Relaxed structures: amorphous Ge30Te55Se15

A learned potential made each cell by melting and quenching, and DFT then relaxed it at 0 K.

A cell of the glass, with its volume free (30 Ge, 15 Se and 55 Te atoms), relaxed in r2SCAN+rVV10:
100
Lattice="14.8841 0 0 0 14.8841 0 0 0 14.8841" pbc="T T T"
Te 2.148 1.041 0.08
Te 10.997 14.567 0.052
Ge 0.951 3.327 0.454
Te 9.329 9.828 0.7
Ge 3.102 6.161 0.85
Te 12.619 6.836 0.922
Ge 5.639 11.549 1.058
Te 0.009 14.447 1.063
Ge 12.757 1.396 1.273
Te 1.2 7.907 1.371
Te 10.018 3.741 1.618
Te 12.186 12.19 1.64
Ge 5.089 9.219 1.824
Te 10.458 7.174 2.579
Te 0.512 4.252 2.744
Te 6.592 4.691 2.781
Te 1.673 11.611 2.805
Ge 2.873 9.291 2.931
Te 6.481 1.95 2.972
Te 3.628 4.701 2.964
Se 13.085 9.989 3.035
Se 5.745 12.948 2.997
Te 9.624 0.276 3.436
Se 6.529 8.259 3.421
Ge 10.669 12.81 3.674
Te 0.232 0.082 3.915
Te 2.853 0.684 3.88
Te 8.749 11.072 3.853
Ge 3.556 13.031 3.951
Ge 5.004 6.811 4.84
Ge 11.485 7.064 5.026
Se 2.994 8.302 5.033
Te 12.29 3.305 5.064
Te 14.111 6.943 5.069
Ge 12.941 10.463 5.357
Te 12.406 13.021 5.62
Te 6.347 1.442 5.698
Ge 8.492 14.804 5.794
Te 10.234 4.924 5.962
Te 7.825 12.249 6.17
Se 1.301 3.881 6.416
Te 3.796 12.214 6.389
Ge 13.947 4.75 6.482
Te 10.914 9.147 6.48
Te 0.269 10.008 6.668
Te 7.597 7.031 6.844
Te 1.134 12.602 7.15
Se 2.889 0.774 7.656
Se 13.94 1.402 7.814
Te 4.435 4.667 7.805
Ge 10.747 12.537 7.849
Te 9.987 0.254 7.914
Ge 1.181 2.35 8.248
Se 4.302 8.858 8.503
Se 12.905 5.037 8.614
Se 1.375 7.216 8.552
Ge 6.819 5.347 8.691
Ge 6.774 8.981 8.839
Se 6.259 14.368 8.813
Te 8.205 3.175 9.193
Te 13.198 12.568 9.216
Ge 2.787 5.567 9.575
Ge 4.051 14.875 9.629
Ge 14.203 6.728 9.664
Ge 13.704 0.136 9.793
Te 12.826 8.967 9.852
Te 9.927 7.597 9.973
Te 8.786 11.58 10.135
Te 2.948 12.595 10.396
Te 1.244 3.648 10.552
Te 7.204 6.956 10.745
Ge 3.853 8.796 10.814
Ge 6.94 13.338 10.862
Te 11.567 0.955 11.063
Te 4.382 1.868 11.426
Ge 6.942 2.314 11.386
Se 3.979 6.449 11.45
Te 0.665 0.571 11.599
Te 1.55 9.682 11.582
Se 5.722 9.845 11.914
Ge 4.983 12.135 11.92
Te 14.498 6.248 12.215
Te 8.204 0.169 12.334
Te 10.563 11.573 12.251
Ge 12.883 8.293 12.402
Se 10.738 4.901 12.54
Ge 10.579 7.293 12.505
Ge 11.983 13.793 12.605
Te 14.542 13.06 12.717
Te 6.797 3.895 13.499
Te 13.546 2.852 13.962
Se 2.417 4.671 14
Te 13.657 10.198 14.024
Te 8.577 7.591 14.176
Ge 1.595 10.12 14.27
Te 3.889 12.578 14.258
Te 4.926 7.635 14.635
Te 7.814 11.928 14.555
Ge 11.691 4.647 14.708
Te 8.581 2.134 14.779

A cell of the glass, with its volume free (30 Ge, 15 Se and 55 Te atoms), relaxed in r2SCAN+rVV10:
100
Lattice="14.9308 0 0 0 14.9308 0 0 0 14.9308" pbc="T T T"
Te 2.472 4.978 0.01
Te 5.015 4.002 0.221
Se 10.229 10.897 0.474
Te 4.627 14.513 0.497
Te 11.245 7.208 0.656
Ge 2.236 13.312 0.66
Te 8.818 3.752 0.941
Ge 7.659 1.295 1.097
Ge 14.699 1.252 1.088
Te 11.051 13.285 1.112
Te 5.476 11.202 1.328
Te 2.23 8.233 1.847
Te 14.005 5.088 1.855
Ge 11.413 9.455 1.992
Se 1.718 1.675 2.348
Ge 1.504 4.073 2.258
Se 12.744 1.178 2.513
Te 7.515 8.062 2.457
Te 13.654 10.74 2.569
Ge 3.429 10.42 2.764
Ge 8.78 12.871 2.783
Te 1.799 12.463 3.123
Te 8.986 0.627 3.483
Te 5.77 6.153 3.488
Ge 0.264 8.764 3.482
Te 5.025 1.952 3.651
Te 7.494 4.029 4.163
Te 13.787 6.713 4.175
Te 2.855 4.995 4.265
Ge 10.204 9.615 4.298
Te 13.483 14.493 4.385
Te 6.135 12.686 4.567
Ge 6.684 0.268 4.718
Se 10.303 12.047 4.665
Te 11.487 3.827 4.797
Te 9.617 5.777 4.839
Te 3.949 9.564 5.206
Se 14.907 3.239 5.437
Te 7.765 9.392 5.648
Te 1.272 9.948 5.656
Ge 3.508 2.794 5.78
Ge 14.755 0.989 6.214
Te 11.682 8.621 6.255
Ge 8.209 12.095 6.362
Se 10.37 14.736 6.704
Te 2.141 0.093 7.174
Se 1.536 6.552 7.231
Te 13.683 12.365 7.179
Te 6.602 0.865 7.252
Te 5.207 4.401 7.32
Ge 11.745 3.246 7.397
Ge 0.426 4.42 7.514
Ge 9.472 8.844 7.617
Ge 8.983 1.007 8.245
Ge 12.028 14.072 8.293
Te 13.078 5.293 8.435
Te 13.4 1.384 8.548
Ge 3.532 6.008 8.486
Se 8.859 6.717 8.499
Ge 0.864 13.173 8.614
Se 9.756 3.211 8.727
Te 4.834 8.253 8.704
Se 6.283 11.24 8.679
Se 9.872 10.765 8.876
Te 1.828 2.853 9.125
Te 2.244 10.926 9.138
Te 13.249 9.292 9.841
Ge 6.997 7.273 9.897
Te 4.098 14.537 9.851
Ge 4.498 12.013 10.036
Ge 0.185 6.854 10.239
Te 8.603 14.246 10.196
Te 6.062 2.922 10.294
Ge 8.006 11.218 10.484
Te 2.445 5.052 10.731
Te 11.257 13.832 10.779
Te 14.887 14.078 10.866
Se 7.586 8.946 11.445
Te 6.45 5.367 11.612
Ge 0.16 10.578 11.557
Te 1.924 8.38 11.778
Ge 12.452 8.306 12.094
Ge 2.512 14.128 12.061
Se 5.328 12.029 12.333
Te 13.606 5.937 12.384
Te 6.619 1.229 12.511
Te 2.318 1.827 12.584
Te 10.043 8.109 13.181
Te 9.953 3.64 13.33
Se 13.7 9.633 13.673
Te 11.782 1.692 13.813
Te 4.621 7.942 13.836
Ge 4.485 1.732 13.937
Ge 0.326 7.605 13.956
Ge 4.389 10.532 13.958
Te 1.869 11.121 14.176
Te 14.229 3.131 14.271
Te 9.15 14.595 14.368
Te 7.221 7.59 14.709
Se 0.091 14.126 14.863

A cell of the glass, with its volume free (30 Ge, 15 Se and 55 Te atoms), relaxed in r2SCAN+rVV10:
100
Lattice="14.9765 0 0 0 14.9765 0 0 0 14.9765" pbc="T T T"
Te 3.94 7.21 0.414
Te 12.759 12.917 0.418
Te 14.135 8.552 0.51
Te 3.503 1.276 0.591
Te 0.444 11.023 0.574
Te 14.091 1.409 0.73
Te 8.226 5.185 0.697
Te 10.047 9.159 0.657
Ge 1.512 14.462 0.807
Ge 7.868 7.729 0.991
Te 3.554 12.254 1.211
Se 1.358 4.815 1.274
Te 7.61 12.646 1.317
Te 7.934 1.779 1.734
Te 11.981 4.874 1.68
Ge 14.334 3.708 2.04
Ge 2.771 3.121 2.198
Ge 9.22 10.86 2.433
Ge 9.593 14.666 2.523
Te 2.608 8.475 2.686
Ge 1.81 11.104 2.934
Ge 5.508 12.729 2.901
Se 4.741 4.173 3.053
Te 14.242 7.74 3.133
Se 7.28 7.497 3.311
Te 0.725 14.628 3.391
Te 11.397 11.761 3.54
Te 11.843 1.008 3.618
Se 5.47 14.968 3.804
Te 11.546 7.745 3.936
Ge 1.517 1.998 4.021
Ge 7.766 9.672 4.094
Te 8.582 3.454 4.253
Se 14.615 3.416 4.44
Te 5.65 11.026 4.86
Ge 11.271 3.387 4.963
Ge 4.002 4.458 5.291
Te 3.248 8.285 5.386
Te 1.824 5.93 5.588
Ge 4.223 14.586 5.774
Ge 10.192 11.643 5.89
Ge 11.209 0.155 5.994
Te 8.862 13.875 5.96
Te 2.53 12.692 6.121
Te 2.981 2.107 6.284
Te 7.295 2.072 6.252
Te 12.726 6.78 6.265
Te 9.037 9.38 6.335
Se 5.645 5.824 6.396
Te 14.233 9.022 6.818
Se 13.006 13.787 6.872
Se 11.186 2.191 7.158
Ge 7.236 4.376 7.417
Se 9.407 5.468 7.418
Se 5.757 14.259 7.616
Ge 11.584 12.15 7.836
Ge 0.818 3.954 8.244
Te 1.677 14.486 8.384
Te 6.009 11.112 8.8
Te 12.806 10.131 8.893
Te 1.764 10.935 9.071
Te 13.714 5.335 9.216
Ge 4.137 14.96 9.236
Te 1.984 8.084 9.262
Se 4.504 2.319 9.375
Se 2.695 5.13 9.389
Ge 9.499 4.973 9.772
Te 6.883 4.651 10.018
Te 6.239 8.67 10
Ge 10.521 12.898 9.99
Se 8.559 14.264 9.973
Te 0.562 1.785 10.072
Te 10.729 2.79 10.552
Ge 14.55 7.364 10.72
Ge 6.92 12.66 10.722
Ge 6.535 1.9 10.756
Te 9.946 10.547 10.989
Ge 3.891 8.389 11.137
Te 12.339 14.385 11.177
Te 9.746 6.931 11.528
Ge 1.142 11.158 11.576
Te 4.932 14.17 11.605
Ge 2.319 4.827 11.717
Te 2.139 2.23 12.325
Te 13.74 10.242 12.266
Se 0.897 13.398 12.402
Te 4.496 6.132 12.541
Se 0.695 6.277 12.621
Te 12.123 6.423 12.733
Te 8.028 11.456 12.742
Te 3.2 10.202 12.866
Ge 13.555 12.799 12.867
Te 9.698 2.748 13.148
Ge 7.758 4.744 13.066
Te 5.811 2.77 13.315
Te 13.87 2.927 13.404
Ge 11.748 4.192 14.146
Te 7.129 0.471 14.218
Te 5.93 8.974 14.72
Te 10.44 14.415 14.902

A cell of the glass, with its volume free (30 Ge, 15 Se and 55 Te atoms), relaxed in r2SCAN+rVV10:
100
Lattice="14.9865 0 0 0 14.9865 0 0 0 14.9865" pbc="T T T"
Te 10.586 7.94 0.173
Se 11.535 13.865 0.168
Se 7.551 14.4 0.364
Ge 5.214 4.801 0.48
Te 5.114 10.869 0.527
Se 14.125 6.941 0.608
Ge 14.159 9.326 0.762
Te 2.675 4.211 0.854
Se 5.049 7.109 1.003
Ge 8.219 9.132 0.969
Te 1.676 14.453 0.999
Ge 8.681 5.245 1.575
Ge 6.888 12.478 1.635
Te 1.437 10.077 1.738
Te 6.841 3.453 2.052
Te 11.161 4.512 2.087
Te 12.058 10.236 2.091
Te 10.917 1.783 2.255
Ge 3.618 0.805 2.491
Se 8.717 11.192 2.47
Te 14.331 14.252 2.509
Te 14.711 3.682 2.808
Ge 5.827 7.341 3.227
Te 8.449 7.375 3.199
Te 5.201 13.517 3.453
Se 1.634 7.012 3.685
Te 4.84 9.668 3.673
Ge 14.813 1.36 3.97
Te 12.457 6.972 4.337
Te 14.448 10.935 4.384
Te 10.727 13.682 4.4
Te 6.952 0.581 4.564
Ge 1.299 4.855 4.559
Te 3.604 3.488 4.697
Ge 11.094 1.252 4.809
Te 2.204 0.778 4.897
Te 5.182 5.812 5.245
Ge 3.159 8.036 5.371
Te 9.046 2.643 5.706
Ge 13.39 8.904 5.693
Te 7.543 11.416 5.718
Ge 8.521 13.814 5.756
Te 13.347 1.619 6.104
Te 1.7 10.621 6.077
Ge 12.042 5.245 6.466
Se 0.253 4.814 6.672
Te 11.157 9.985 6.701
Se 9.582 6.324 6.827
Ge 0.175 8.843 7.439
Se 13.423 13.318 7.517
Te 4.584 13.89 7.604
Se 4.598 9.984 7.677
Ge 6.112 11.84 7.824
Te 1.609 6.681 8.01
Te 9.178 14.424 8.19
Te 4.265 3.304 8.345
Ge 7.958 4.946 8.282
Te 6.409 7.17 8.328
Ge 10.789 7.796 8.254
Te 7.977 1.976 8.372
Se 12.789 6.624 8.459
Ge 12.611 11.322 8.564
Te 11.881 1.771 9.351
Ge 12.842 14.306 9.63
Te 14.472 9.881 9.702
Se 0.689 3.16 9.812
Ge 3.677 10.476 9.807
Te 2.969 13.012 9.767
Se 7.341 11.692 9.884
Te 4.143 5.511 10.022
Se 9.834 8.789 10.177
Te 3.934 1.469 10.366
Ge 7.907 7.389 10.46
Te 11.265 12.41 10.513
Se 8.707 5.169 10.615
Te 2.246 8.502 10.58
Te 6.596 0.825 10.999
Ge 13.885 2.161 10.992
Ge 5.724 10.514 11.165
Ge 2.236 4.093 11.459
Te 14.445 14.701 11.693
Te 9.787 0.261 12.002
Te 0.451 5.807 12.405
Te 6.665 8.456 12.518
Te 2.233 11.992 12.872
Te 5.775 4.452 12.989
Te 5.008 12.346 13.029
Te 13.233 3.614 13.134
Ge 6.644 1.941 13.531
Te 13.766 10.631 13.479
Te 10.538 2.375 13.585
Ge 2.421 2.751 13.65
Te 9.434 11.025 13.599
Te 4.125 0.809 13.966
Te 8.764 6.112 14.096
Te 2.255 9.337 14.105
Ge 9.424 13.625 14.053
Te 0.142 1.608 14.499
Ge 1.438 6.685 14.736
Ge 11.711 11.528 14.811

A cell of the glass, with its volume free (30 Ge, 15 Se and 55 Te atoms), relaxed in r2SCAN+rVV10:
100
Lattice="14.8722 0 0 0 14.8722 0 0 0 14.8722" pbc="T T T"
Te 4.243 10.936 0.379
Te 2.653 4.416 0.531
Te 1.122 11.064 0.61
Te 13.207 12.115 0.647
Te 8.607 12.688 0.797
Ge 13.909 14.576 0.829
Te 11.591 0.887 0.855
Se 9.55 3.642 1.33
Te 4.582 13.47 1.441
Ge 7.449 4.723 1.592
Te 5.069 7.594 1.632
Te 0.385 8.481 1.853
Te 1.096 0.93 1.961
Te 13.303 3.885 2.007
Te 7.833 7.297 1.966
Te 11.285 7.012 2.191
Ge 10.171 14.089 2.386
Te 11.218 9.752 2.648
Te 4.858 1.667 2.763
Te 7.729 10.992 2.892
Ge 1.761 12.489 3.029
Te 0.039 5.745 3.32
Ge 9.775 2.681 3.526
Ge 6.177 3.841 3.522
Ge 5.493 12.209 3.55
Ge 13.709 9.73 3.622
Se 8.75 0.56 3.763
Te 3.554 10.359 3.789
Se 11.469 12.756 3.854
Ge 12.195 2.867 4.151
Te 4.382 5.546 4.268
Se 14.673 11.718 4.418
Ge 12.64 6.494 4.464
Ge 0.635 1.379 4.553
Se 13.184 0.82 4.909
Ge 4.438 0.661 5.13
Te 8.203 3.922 5.195
Te 9.153 7.535 5.738
Te 5.968 13.525 5.743
Te 2.125 14.397 5.661
Ge 9.948 12.867 5.793
Se 2.073 7.766 5.914
Te 13.202 8.524 5.898
Te 12.063 4.568 6.118
Te 0.945 3.41 6.219
Ge 3.517 3.982 6.219
Ge 3.249 9.848 6.413
Te 9.023 10.246 6.481
Se 4.98 2.194 6.841
Te 5.749 9.763 7.093
Te 1.375 11.396 7.542
Se 11.761 12.523 7.54
Te 7.312 6.934 7.783
Ge 2.195 6.883 8.131
Se 3.982 5.314 8.16
Te 8.994 0.29 8.313
Te 8.507 4.454 8.799
Ge 11.751 14.815 8.76
Ge 10.307 10.93 8.88
Te 14.863 5.844 9.016
Te 11.296 7.319 9.005
Te 7.892 12.384 9.167
Se 4.256 13.833 9.252
Se 3.114 8.562 9.546
Ge 2.212 12.673 9.664
Te 0.176 14.26 9.738
Se 2.314 2.259 9.825
Te 12.173 3.08 9.755
Te 14.004 9.943 9.808
Se 6.015 2.177 10.139
Ge 10.585 5.099 10.206
Ge 8.288 7.964 10.277
Te 6.406 10.041 10.252
Ge 4.06 0.89 10.624
Ge 7.903 0.809 10.654
Te 6.52 5.939 10.914
Ge 1.338 9.268 11.014
Te 3.273 4.353 11.156
Ge 12.286 8.475 11.169
Te 11.484 14.071 11.391
Ge 0.622 5.208 11.523
Te 2.577 11.387 11.908
Ge 14.005 13.012 11.892
Te 7.547 13.49 11.984
Ge 11.793 1.82 12.172
Te 9.061 2.423 12.396
Te 4.395 7.091 12.398
Te 10.982 10.394 12.403
Te 10.05 5.942 12.629
Te 14.739 2.653 12.89
Te 0.949 7.557 12.938
Te 12.755 6.635 12.975
Te 3.859 0.676 13.223
Te 6.893 10.055 13.219
Ge 2.49 2.922 13.267
Se 0.046 0.042 13.527
Te 9.321 9.036 14.146
Te 8.076 0.489 14.292
Se 6.548 4.325 14.316
Ge 4.726 5.809 14.636

A cell of the glass, with its volume free (30 Ge, 15 Se and 55 Te atoms), relaxed in r2SCAN+rVV10:
100
Lattice="14.9506 0 0 0 14.9506 0 0 0 14.9506" pbc="T T T"
Ge 6.992 12.863 0.333
Se 13.199 5.942 0.404
Te 9.36 6.97 0.57
Te 6.248 10.363 0.592
Ge 5.742 3.373 0.811
Te 13.626 12.406 0.869
Ge 14.165 7.974 1.128
Te 11.391 1.375 1.273
Se 5.55 14.553 1.291
Te 2.942 12.652 1.393
Se 1.452 4.639 1.546
Te 10.028 9.46 1.526
Ge 0.848 11.142 1.467
Se 9.06 13.2 1.478
Ge 8.903 0.673 1.69
Se 3.212 7.697 1.819
Ge 1.06 6.865 2.469
Ge 4.606 10.883 2.565
Te 12.629 9.421 2.765
Te 9.079 4.455 3.07
Te 1.513 1.019 3.213
Te 4.825 3.363 3.245
Ge 0.664 3.473 3.453
Te 13.071 3.589 3.561
Ge 4.1 8.701 3.809
Te 0.534 10.06 3.779
Ge 5.487 14.587 3.792
Te 8.073 0.577 4.228
Ge 7.255 3.113 4.22
Te 6.454 11.993 4.206
Se 6.143 7.595 4.343
Te 12.452 14.208 4.261
Ge 0.913 6.701 4.962
Ge 14.867 14.828 4.972
Te 9.525 6.474 5.312
Se 1.694 4.49 5.421
Te 1.398 12.69 5.429
Te 12.349 11.855 5.75
Te 13.526 7.282 5.95
Ge 4.963 6.262 6.092
Te 2.712 8.281 6.107
Ge 13.26 3.646 6.236
Te 4.931 10.999 6.327
Ge 2.491 1.82 6.415
Te 9.734 12.184 6.444
Te 10.903 2.275 6.471
Te 6.952 3.584 6.735
Ge 9.451 4.38 6.894
Te 14.803 1.421 7.109
Te 3.026 14.185 7.161
Te 9.818 8.441 7.536
Te 6.58 14.568 7.459
Te 5.997 7.594 8.439
Ge 5.855 12.243 8.426
Ge 14.139 6.97 8.477
Te 3.939 2.696 8.592
Ge 9.44 12.755 9.027
Te 1.53 7.964 9.073
Te 13.682 4.445 9.183
Se 9.465 4.853 9.225
Te 14.891 11.54 9.167
Te 12.968 13.942 9.204
Te 8.587 0.28 9.254
Te 2.486 5.186 9.257
Ge 8.514 7.026 9.267
Ge 1.96 13.111 9.44
Se 7.654 11.213 9.547
Te 12.516 8.694 9.602
Te 11.633 1.589 9.973
Te 3.982 11.558 10.116
Te 4.458 0.585 10.319
Ge 4.72 6.141 10.278
Se 6.081 4.274 10.932
Te 11.096 12.342 10.996
Te 1.759 0.117 11.18
Ge 13.585 4.882 11.802
Ge 13.924 8.619 11.816
Te 8.362 7.66 11.864
Se 11.385 5.793 11.956
Se 4.125 7.626 11.993
Te 14.115 13.881 12.067
Ge 12.57 1.072 12.329
Se 0.247 6.59 12.272
Se 0.57 10.388 12.26
Se 2.857 3.89 12.636
Ge 7.367 5.31 12.662
Te 7.212 13.014 12.687
Te 6.089 1.083 12.859
Te 9.203 11.037 12.866
Te 14.031 2.898 13.485
Te 12.216 9.415 13.643
Te 9.198 3.716 13.706
Ge 3.182 6.134 13.772
Te 10.904 14.786 13.941
Ge 11.502 6.956 14.03
Te 3.763 2.215 14.276
Te 1.244 9.21 14.521
Te 0.126 14.482 14.725
Te 5.784 5.825 14.79
Ge 7.61 1.956 14.876
